Relaxed point defects in Cu3Sn (P63/mmc)

Each is one defect in a periodic cell, named by the atoms that it adds and removes. Nearby atoms may have rearranged, and its site needn't be the most stable one. Unless it was free, the lattice is the bulk crystal's, which may come from another functional.

Zn in place of one Cu atom (Cu35Sn12Zn), relaxed in r2SCAN:
48
Lattice="8.2677 4.7733 0 -8.2677 4.7733 0 2.7559 4.7733 8.5399" pbc="T T T"
Sn -0.059 3.176 1.068
Cu -2.779 3.278 1.07
Zn 2.756 3.433 1.067
Cu -6.974 5.518 1.066
Cu -4.05 5.518 1.069
Cu -1.478 5.503 1.069
Cu 6.99 5.503 1.066
Cu 1.415 5.563 1.068
Cu 4.097 5.563 1.067
Sn -2.697 7.949 1.067
Sn 2.756 7.958 1.067
Cu 0.023 8.051 1.065
Cu -1.484 4.038 3.214
Cu 1.454 4.019 3.203
Cu 4.065 4.016 3.203
Cu 2.757 6.24 3.192
Sn -5.512 6.342 3.226
Cu -2.77 6.265 3.203
Cu 8.28 6.264 3.199
Sn -0.011 6.363 3.214
Sn 5.523 6.364 3.216
Cu -1.276 8.809 3.208
Cu 1.287 8.796 3.202
Cu 4.221 8.795 3.207
Cu -1.472 5.514 5.342
Cu 1.472 5.514 5.333
Cu 4.038 5.508 5.328
Sn -2.752 7.948 5.346
Sn 2.752 7.948 5.329
Sn 8.268 7.953 5.337
Cu -5.51 8.061 5.329
Cu 0 8.053 5.337
Cu 5.51 8.061 5.346
Cu -1.277 10.281 5.332
Cu 1.277 10.281 5.343
Cu 4.23 10.281 5.347
Sn 5.512 6.342 7.449
Cu 2.77 6.265 7.472
Sn 0.011 6.363 7.461
Cu -4.221 8.795 7.468
Cu -1.287 8.796 7.473
Cu 1.276 8.809 7.466
Cu 4.203 8.79 7.472
Cu 6.813 8.792 7.472
Cu 9.752 8.811 7.461
Cu -0.013 11.037 7.476
Cu 5.511 11.013 7.483
Sn 2.744 11.138 7.459
